Relaxed surfaces of Ca3TeSe2 (Immm)

Miller indices refer to the conventional cell with roughly a = 4.3 Å, b = 12.9 Å, c = 6.1 Å. A slab's termination, or an adsorbate's site, needn't be the most stable one. Unless it was free, the lattice is the bulk crystal's, which may come from another functional.

A (001) slab (15 Ca, 10 Se and 5 Te atoms), relaxed in r2SCAN+rVV10:
30
Lattice="4.2713 0 0 0 12.8566 0 0 0 27.1854" pbc="T T F"
Te 0 0 7.308
Se 0 4.329 7.545
Se 0 8.527 7.545
Ca 2.136 6.428 7.558
Ca 2.136 2.287 7.652
Ca 2.136 10.57 7.652
Ca 0 0 10.476
Se 2.136 2.116 10.571
Ca 0 4.159 10.56
Te 2.136 6.428 10.572
Ca 0 8.697 10.56
Se 2.136 10.741 10.571
Te 0 0 13.593
Ca 2.136 2.273 13.593
Se 0 4.3 13.593
Ca 2.136 6.428 13.593
Se 0 8.556 13.593
Ca 2.136 10.584 13.593
Se 2.136 2.116 16.614
Ca 0 4.159 16.626
Te 2.136 6.428 16.614
Ca 0 8.697 16.626
Se 2.136 10.741 16.614
Ca 0 0 16.71
Ca 2.136 2.287 19.533
Ca 2.136 10.57 19.533
Se 0 4.329 19.641
Ca 2.136 6.428 19.627
Se 0 8.527 19.641
Te 0 0 19.878

A (130) slab (15 Ca, 10 Se and 5 Te atoms), relaxed in r2SCAN+rVV10:
30
Lattice="6.0827 0 0 -3.0413 9.0759 0 0 0 27.3232" pbc="T T F"
Te 0 6.046 7.364
Ca 0 2.896 7.617
Se 3.041 2.997 7.639
Se 3.041 9.045 7.617
Ca 3.041 6.005 7.736
Ca 3.041 0.092 7.764
Ca 3.041 8.973 10.532
Ca 3.041 2.997 10.635
Se 3.041 6.022 10.628
Te 0 3.032 10.67
Ca 0 6.144 10.654
Se 0 9.068 10.659
Ca 3.041 5.941 13.549
Se 0 6.069 13.642
Te 0 0 13.662
Ca 3.041 0 13.662
Se 3.041 3.007 13.681
Ca 0 3.135 13.775
Se 3.041 0.008 16.664
Ca 3.041 2.932 16.669
Se 0 3.054 16.695
Te 3.041 6.044 16.653
Ca 0 6.079 16.688
Ca 0 0.103 16.791
Ca 0 3.071 19.588
Ca 0 8.984 19.559
Se 0 0.031 19.706
Se 0 6.078 19.684
Ca 3.041 6.18 19.706
Te 3.041 3.03 19.959
